Relaxed surfaces of TiTcP (P-62m)

Miller indices refer to the conventional cell with roughly a = 6.5 Å, c = 3.4 Å. A slab's termination, or an adsorbate's site, needn't be the most stable one. Unless it was free, the lattice is the bulk crystal's, which may come from another functional.

A (11-21) slab (12 P, 12 Tc and 12 Ti atoms), relaxed in RPBE with the first 18 atoms held:
36
Lattice="7.4054 0 0 -1.3502 7.2812 0 0 0 22.9809" pbc="T T F"
Tc 0.834 1.003 9.723
P 2.352 2.829 9.716
Ti 5.106 6.14 10.16
Tc 4.605 3.297 10.304
Tc 2.402 5.129 10.304
Ti 3.538 0.637 10.677
Ti -0.019 3.595 10.677
P 6.055 1.345 10.899
P 0.218 6.199 10.899
Tc 2.402 2.889 12.089
P 3.921 4.715 12.082
Ti 0.619 0.745 12.526
Tc 6.173 5.183 12.67
Tc 3.971 7.015 12.67
Ti 5.106 2.523 13.043
Ti 1.55 5.481 13.043
P 3.137 0.803 13.265
P 0.218 3.23 13.265
P 0.916 1.101 7.218
Tc 5.484 6.594 7.694
Ti 3.566 4.289 7.995
Tc 3.14 1.473 8.099
Tc 0.876 3.356 8.099
P 6.042 4.29 8.269
P 3.117 6.723 8.269
Ti 5.921 1.684 8.399
Ti 0.577 6.128 8.399
Tc 3.878 4.663 14.403
Tc 6.789 1.509 14.778
P 5.355 6.439 14.81
Tc 0.246 6.951 14.778
Ti 2.1 2.525 14.887
Ti 4.315 0.118 15.24
Ti -0.671 4.264 15.24
P 4.714 2.629 15.634
P 1.725 5.114 15.634

A (11-21) slab (12 P, 12 Tc and 12 Ti atoms), relaxed in RPBE with the first 20 atoms held:
36
Lattice="7.4054 0 0 -1.3502 7.2812 0 0 0 22.9809" pbc="T T F"
P 0.916 1.101 5.968
Tc 5.484 6.594 6.444
Ti 3.566 4.289 6.745
Tc 3.14 1.473 6.849
Tc 0.876 3.356 6.849
P 6.042 4.29 7.019
P 3.117 6.723 7.019
Ti 5.921 1.684 7.149
Ti 0.577 6.128 7.149
Tc 0.834 1.003 8.473
P 2.352 2.829 8.466
Ti 5.106 6.14 8.91
Tc 4.605 3.297 9.054
Tc 2.402 5.129 9.054
Ti 3.538 0.637 9.427
Ti -0.019 3.595 9.427
P 6.055 1.345 9.649
P 0.218 6.199 9.649
Tc 2.402 2.889 10.839
P 3.921 4.715 10.832
Ti 0.559 0.672 11.289
Tc 6.168 5.168 11.453
Tc 3.956 7.006 11.453
Ti 5.124 2.496 11.788
Ti 1.519 5.493 11.788
P 3.088 0.804 11.94
P 0.227 3.182 11.94
Tc 3.863 4.646 13.156
Tc 6.781 1.496 13.524
Tc 0.234 6.94 13.524
Ti 2.084 2.506 13.612
P 5.339 6.42 13.596
Ti 4.281 0.112 13.95
Ti -0.67 4.23 13.95
P 4.692 2.605 14.36
P 1.706 5.088 14.36

A (11-21) slab with N added as an adsorbate (1 N, 12 P, 12 Tc and 12 Ti atoms), relaxed in RPBE with the first 20 atoms held:
37
Lattice="7.4054 0 0 -1.3502 7.2812 0 0 0 22.9809" pbc="T T F"
P 4.714 2.629 6.097
P 1.725 5.114 6.097
Ti 4.315 0.118 6.491
Ti -0.671 4.264 6.491
Ti 2.1 2.525 6.844
P 5.355 6.439 6.921
Tc 6.789 1.509 6.953
Tc 0.246 6.951 6.953
Tc 3.878 4.663 7.328
P 3.137 0.803 8.466
P 0.218 3.23 8.466
Ti 5.106 2.523 8.688
Ti 1.55 5.481 8.688
Tc 6.173 5.183 9.061
Tc 3.971 7.015 9.061
Ti 0.619 0.745 9.205
Tc 2.402 2.889 9.642
P 3.921 4.715 9.649
P 6.055 1.345 10.832
P 0.218 6.199 10.832
Ti 3.551 0.657 11.064
Ti -0.026 3.608 11.08
Tc 4.674 3.349 11.445
Tc 2.432 5.217 11.425
Ti 5.155 6.177 11.627
Tc 0.838 1.009 11.976
P 2.395 2.89 11.986
Ti 5.992 1.763 13.309
P 3.219 6.881 13.274
P 5.981 4.347 13.435
Tc 3.169 1.509 13.602
Tc 0.86 3.364 13.618
Ti 0.748 6.1 13.601
Ti 3.346 4.484 13.957
Tc 5.495 6.652 14.068
P 0.954 1.119 14.475
N 1.678 4.861 14.757

A (11-21) slab with N added as an adsorbate (1 N, 12 P, 12 Tc and 12 Ti atoms), relaxed in RPBE with the first 20 atoms held:
37
Lattice="7.4054 0 0 -1.3502 7.2812 0 0 0 22.9809" pbc="T T F"
P 0.916 1.101 5.968
Tc 5.484 6.594 6.444
Ti 3.566 4.289 6.745
Tc 3.14 1.473 6.849
Tc 0.876 3.356 6.849
P 6.042 4.29 7.019
P 3.117 6.723 7.019
Ti 5.921 1.684 7.149
Ti 0.577 6.128 7.149
Tc 0.834 1.003 8.473
P 2.352 2.829 8.466
Ti 5.106 6.14 8.91
Tc 4.605 3.297 9.054
Tc 2.402 5.129 9.054
Ti 3.538 0.637 9.427
Ti -0.019 3.595 9.427
P 6.055 1.345 9.649
P 0.218 6.199 9.649
Tc 2.402 2.889 10.839
P 3.921 4.715 10.832
Ti 0.559 0.672 11.264
Tc 6.189 5.184 11.497
Tc 3.968 7.031 11.497
Ti 5.106 2.496 11.737
Ti 1.523 5.476 11.737
P 3.07 0.786 11.95
P 0.213 3.162 11.95
Tc 3.842 4.62 13.139
Tc 6.779 1.431 13.608
P 5.281 6.35 13.591
Tc 0.171 6.926 13.608
Ti 2.09 2.513 13.653
Ti 4.305 0.085 13.957
Ti -0.701 4.248 13.957
P 4.707 2.583 14.35
P 1.681 5.099 14.35
N 1.074 1.291 14.651

A (11-21) slab with N added as an adsorbate (1 N, 12 P, 12 Tc and 12 Ti atoms), relaxed in RPBE with the first 20 atoms held:
37
Lattice="7.4054 0 0 -1.3502 7.2812 0 0 0 22.9809" pbc="T T F"
P 0.916 1.101 5.968
Tc 5.484 6.594 6.444
Ti 3.566 4.289 6.745
Tc 3.14 1.473 6.849
Tc 0.876 3.356 6.849
P 6.042 4.29 7.019
P 3.117 6.723 7.019
Ti 5.921 1.684 7.149
Ti 0.577 6.128 7.149
Tc 0.834 1.003 8.473
P 2.352 2.829 8.466
Ti 5.106 6.14 8.91
Tc 4.605 3.297 9.054
Tc 2.402 5.129 9.054
Ti 3.538 0.637 9.427
Ti -0.019 3.595 9.427
P 6.055 1.345 9.649
P 0.218 6.199 9.649
Tc 2.402 2.889 10.839
P 3.921 4.715 10.832
Ti 0.555 0.676 11.295
Tc 6.171 5.193 11.443
Tc 3.953 7.006 11.444
Ti 5.147 2.501 11.774
Ti 1.523 5.517 11.773
P 3.076 0.838 11.954
P 0.22 3.214 11.957
Tc 3.884 4.659 13.175
Tc 0.248 6.9 13.495
Tc 6.734 1.465 13.609
P 5.388 6.38 13.56
Ti 1.984 2.526 13.761
Ti 4.364 0.146 13.908
Ti -0.503 4.124 14.144
P 4.605 2.627 14.288
P 1.791 5.264 14.364
N 0.449 2.584 14.856

A (11-21) slab (12 P, 12 Tc and 12 Ti atoms), relaxed in RPBE with the first 20 atoms held:
36
Lattice="7.4054 0 0 -1.3502 7.2812 0 0 0 22.9809" pbc="T T F"
P 4.714 2.629 6.097
P 1.725 5.114 6.097
Ti 4.315 0.118 6.491
Ti -0.671 4.264 6.491
Ti 2.1 2.525 6.844
P 5.355 6.439 6.921
Tc 6.789 1.509 6.953
Tc 0.246 6.951 6.953
Tc 3.878 4.663 7.328
P 3.137 0.803 8.466
P 0.218 3.23 8.466
Ti 5.106 2.523 8.688
Ti 1.55 5.481 8.688
Tc 6.173 5.183 9.061
Tc 3.971 7.015 9.061
Ti 0.619 0.745 9.205
Tc 2.402 2.889 9.642
P 3.921 4.715 9.649
P 6.055 1.345 10.832
P 0.218 6.199 10.832
Ti 3.591 0.635 11.087
Ti -0.031 3.646 11.087
Tc 4.682 3.357 11.445
Tc 2.447 5.215 11.445
Ti 5.143 6.185 11.661
P 2.39 2.874 11.949
Tc 0.858 1.032 11.962
Ti 5.955 1.72 13.334
Ti 0.606 6.169 13.334
P 6.082 4.325 13.51
P 3.144 6.768 13.51
Tc 3.175 1.532 13.598
Tc 0.927 3.401 13.599
Ti 3.592 4.319 13.736
Tc 5.524 6.643 14.067
P 0.96 1.153 14.485
